Relaxed structures: Fm-3m LiF(100) on F-43m InP(110)

6 cells of LiF(100) on 2 of InP(110), with [011] along [001]; the film is strained by +4.9% and −1.1% in the plane and −1.1% along its normal. The learned potential PET-MAD placed the film on the substrate, for up to three pairs of terminations. DFT then relaxed up to 6 Å on each side of the interface, with the rest of the substrate held and the rest of the film rigid, and the same atoms of each slab alone.

The interface (54 F, 22 In, 54 Li and 22 P atoms), relaxed in r2SCAN+rVV10:
152
Lattice="0 5.886 0 -8.3241 0 0 0 0 53.76" pbc="T T F"
P -6.245 4.235 7.077
P -2.083 4.235 7.077
In -4.165 5.468 7.738
In -0.003 5.468 7.738
In -6.24 2.93 9.297
In -2.079 2.93 9.297
P -8.322 1.466 9.397
P -4.16 1.466 9.397
P -6.242 4.383 11.431
P -2.08 4.383 11.431
In -8.322 5.865 11.491
In -4.16 5.865 11.491
P -4.162 1.472 13.537
P 0 1.472 13.537
In -6.243 2.943 13.537
In -2.081 2.943 13.537
In -4.162 0 15.618
In 0 0 15.618
P -6.243 4.415 15.618
P -2.081 4.415 15.618
P -4.162 1.472 17.699
P 0 1.472 17.699
In -6.243 2.943 17.699
In -2.081 2.943 17.699
In -4.162 0 19.78
In 0 0 19.78
P -6.243 4.415 19.78
P -2.081 4.415 19.78
P -4.162 1.472 21.861
P 0 1.472 21.861
In -6.243 2.943 21.861
In -2.081 2.943 21.861
In -8.323 5.865 23.909
In -4.161 0.006 23.951
P -6.234 4.401 23.953
P -2.088 4.402 23.952
P -8.322 1.51 25.964
P -4.16 1.452 26.074
In -2.11 2.95 26.063
In -6.21 2.951 26.066
In -8.322 5.532 27.623
In -4.157 5.621 27.96
P -6.259 4.269 28.229
P -2.059 4.266 28.226
F -4.145 0.378 30.189
Li -5.554 1.572 30.886
Li -2.724 1.57 30.881
F -4.14 3.088 30.944
Li -5.658 4.328 30.875
Li -2.622 4.323 30.87
F -6.92 0.036 30.968
F -1.358 0.036 30.963
Li -8.3 4.408 30.996
Li -8.3 1.489 31.071
F -6.947 2.917 31.057
F -1.33 2.917 31.053
Li -6.902 0.026 32.904
Li -1.379 0.027 32.902
F -5.486 1.476 32.893
F -2.791 1.476 32.89
Li -6.921 2.96 32.947
Li -4.14 3.005 32.869
Li -1.362 2.962 32.945
F -5.504 4.49 32.895
F -2.773 4.489 32.893
Li -4.141 0.04 33.024
F -8.302 1.479 32.984
F -8.302 4.444 32.95
F -6.902 0.032 34.898
F -4.138 0.037 34.911
F -1.376 0.032 34.897
Li -8.303 1.486 34.901
Li -5.526 1.512 34.89
Li -2.753 1.511 34.89
F -6.901 2.977 34.89
F -4.139 2.984 34.876
F -1.377 2.976 34.89
Li -5.53 4.447 34.892
Li -2.75 4.447 34.892
Li -8.301 4.458 34.89
Li -6.914 0.036 36.858
Li -4.139 0.036 36.858
Li -1.364 0.036 36.858
F -8.301 1.508 36.858
F -5.526 1.508 36.858
F -2.752 1.508 36.858
Li -6.914 2.979 36.858
Li -4.139 2.979 36.858
Li -1.364 2.979 36.858
F -8.301 4.451 36.858
F -5.526 4.451 36.858
F -2.752 4.451 36.858
F -6.914 0.036 38.82
F -4.139 0.036 38.82
F -1.364 0.036 38.82
Li -8.301 1.508 38.82
Li -5.526 1.508 38.82
Li -2.752 1.508 38.82
F -6.914 2.979 38.82
F -4.139 2.979 38.82
F -1.364 2.979 38.82
Li -8.301 4.451 38.82
Li -5.526 4.451 38.82
Li -2.752 4.451 38.82
Li -6.914 0.036 40.781
Li -4.139 0.036 40.781
Li -1.364 0.036 40.781
F -8.301 1.508 40.781
F -5.526 1.508 40.781
F -2.752 1.508 40.781
Li -6.914 2.979 40.781
Li -4.139 2.979 40.781
Li -1.364 2.979 40.781
F -8.301 4.451 40.781
F -5.526 4.451 40.781
F -2.752 4.451 40.781
F -6.914 0.036 42.743
F -4.139 0.036 42.743
F -1.364 0.036 42.743
Li -8.301 1.508 42.743
Li -5.526 1.508 42.743
Li -2.752 1.508 42.743
F -6.914 2.979 42.743
F -4.139 2.979 42.743
F -1.364 2.979 42.743
Li -8.301 4.451 42.743
Li -5.526 4.451 42.743
Li -2.752 4.451 42.743
Li -6.908 0.04 44.72
Li -4.133 0.04 44.72
Li -1.359 0.04 44.72
F -8.299 1.507 44.709
F -5.524 1.507 44.709
F -2.749 1.507 44.709
Li -6.908 2.982 44.72
Li -4.133 2.982 44.72
Li -1.359 2.982 44.72
F -8.299 4.45 44.709
F -5.524 4.45 44.709
F -2.749 4.45 44.709
Li -8.299 1.507 46.634
Li -5.524 1.507 46.634
Li -2.75 1.507 46.634
Li -8.299 4.45 46.634
Li -5.524 4.45 46.634
Li -2.75 4.45 46.634
F -6.909 0.036 46.714
F -4.135 0.036 46.714
F -1.36 0.036 46.714
F -6.909 2.979 46.714
F -4.135 2.979 46.714
F -1.36 2.979 46.714

The strained slab of Fm-3m LiF(100) alone (54 F and 54 Li atoms), relaxed in r2SCAN+rVV10:
108
Lattice="0 5.886 0 -8.3241 0 0 0 0 28.8" pbc="T T F"
F -6.91 0.047 6.523
F -4.136 0.048 6.523
F -1.36 0.047 6.523
F -6.911 2.99 6.522
F -4.136 2.99 6.523
F -1.362 2.99 6.523
Li -8.298 1.516 6.582
Li -5.523 1.514 6.582
Li -2.75 1.515 6.582
Li -8.299 4.461 6.582
Li -5.524 4.456 6.583
Li -2.749 4.456 6.583
Li -6.912 0.046 8.499
Li -4.138 0.047 8.501
Li -1.365 0.045 8.5
F -8.298 1.519 8.512
F -5.524 1.518 8.512
F -2.748 1.518 8.512
Li -6.914 2.989 8.5
Li -4.139 2.99 8.5
Li -1.363 2.988 8.501
F -8.298 4.462 8.512
F -5.523 4.461 8.512
F -2.748 4.461 8.512
F -6.912 0.047 10.476
F -4.137 0.047 10.475
F -1.362 0.047 10.476
Li -8.301 1.517 10.476
Li -5.527 1.519 10.476
Li -2.751 1.519 10.476
F -6.911 2.99 10.475
F -4.137 2.99 10.475
F -1.362 2.99 10.475
Li -8.302 4.462 10.476
Li -5.527 4.461 10.476
Li -2.752 4.461 10.476
Li -6.913 0.048 12.441
Li -4.138 0.048 12.441
Li -1.364 0.048 12.441
F -8.3 1.519 12.441
F -5.526 1.519 12.441
F -2.751 1.519 12.441
Li -6.913 2.991 12.441
Li -4.138 2.991 12.441
Li -1.364 2.991 12.441
F -8.3 4.462 12.441
F -5.526 4.462 12.441
F -2.751 4.462 12.441
F -6.913 0.048 14.403
F -4.138 0.048 14.403
F -1.364 0.048 14.403
Li -8.3 1.519 14.403
Li -5.526 1.519 14.403
Li -2.751 1.519 14.403
F -6.913 2.991 14.403
F -4.138 2.991 14.403
F -1.364 2.991 14.403
Li -8.3 4.462 14.403
Li -5.526 4.462 14.403
Li -2.751 4.462 14.403
Li -6.913 0.048 16.364
Li -4.138 0.048 16.364
Li -1.364 0.048 16.364
F -8.3 1.519 16.364
F -5.526 1.519 16.364
F -2.751 1.519 16.364
Li -6.913 2.991 16.364
Li -4.138 2.991 16.364
Li -1.364 2.991 16.364
F -8.3 4.462 16.364
F -5.526 4.462 16.364
F -2.751 4.462 16.364
F -6.913 0.048 18.326
F -4.138 0.048 18.326
F -1.364 0.048 18.326
Li -8.3 1.519 18.326
Li -5.526 1.519 18.326
Li -2.751 1.519 18.326
F -6.913 2.991 18.326
F -4.138 2.991 18.326
F -1.364 2.991 18.326
Li -8.3 4.462 18.326
Li -5.526 4.462 18.326
Li -2.751 4.462 18.326
Li -6.907 0.051 20.303
Li -4.133 0.051 20.303
Li -1.358 0.051 20.303
F -8.298 1.518 20.291
F -5.523 1.518 20.291
F -2.748 1.518 20.291
Li -6.907 2.994 20.303
Li -4.133 2.994 20.303
Li -1.358 2.994 20.303
F -8.298 4.461 20.291
F -5.523 4.461 20.291
F -2.748 4.461 20.291
Li -8.298 1.518 22.217
Li -5.524 1.518 22.217
Li -2.749 1.518 22.217
Li -8.298 4.461 22.217
Li -5.524 4.461 22.217
Li -2.749 4.461 22.217
F -6.909 0.047 22.297
F -4.134 0.047 22.297
F -1.359 0.047 22.297
F -6.909 2.99 22.297
F -4.134 2.99 22.297
F -1.359 2.99 22.297
